Monoclinic BaAl4O7 from first principles

The starting structure is a guess, made by putting other elements into another crystal's structure, and relaxing or resizing it with learned potentials.

Structure relaxed by r2SCAN in our DFT code. Also run on that structure: EV93 (VASP). Relaxed separately: PBEsol (our DFT code) and the machine-learned potential MACE-MPA-0.

Computing times, on virtual CPUs of a shared AMD EPYC server
Method | k-points | One run
r2SCAN (our DFT code) | 4×3×3 | 58 s on 1 CPU
r2SCAN (VASP) | 4×3×3 | not given
PBEsol (our DFT code) | 4×3×3 | 40 s on 1 CPU
EV93 (VASP) | 4×3×3 | not given
r2SCAN+D3(BJ)-ATM (our DFT code) | 4×3×3 | 27 s on 1 CPU
PBE0-1/3 (VASP) | 2×2×2 | not given
HSE06 (VASP) | 2×2×2 | not given
MACE-MPA-0 | n/a | under 1 s on 1 CPU
One run is the wall time to compute the 24-atom cell from scratch, at fixed geometry with those k-points, plus any analysis of its bands, orbitals and charges, which differs between methods. Semilocal runs correct the energies, forces and stresses of HSE06 (VASP) for a coarse k-mesh, and a single run's time leaves them out.

EV93 is Engel and Vosko's GGA, whose exchange was fitted to atoms' potentials and not to energies.

Monoclinic, C2/c (No. 15), with a = 13.201 Å, b = 9.246 Å, c = 5.614 Å, β = 104.5°
O 4e (0, 0.507, 1/4), 8f (0.1246, 0.029, 0.541), 8f (0.1336, 0.258, 0.198), 8f (0.3122, 0.051, 0.391)
Al 8f (0.1239, 0.435, 0.285), 8f (0.1736, 0.085, 0.294)
Ba 4e (0, 0.198, 3/4)

Ba has 7 O at 2.73 to 2.90 Å; Al has 4 O at 1.72 to 1.81 Å.

At 0 K, PBEsol finds no imaginary vibration at the zone centre.

Property | Method and value
Formation energy (eV/atom) | r2SCAN gives −3.312, PBEsol gives −3.070, MACE-MPA-0 gives −3.199
Bulk modulus (GPa) | PBEsol gives 105, MACE-MPA-0 gives 95
Mean electronic permittivity | EV93 gives 2.75
Shear modulus (GPa) | PBEsol gives 47, MACE-MPA-0 gives 46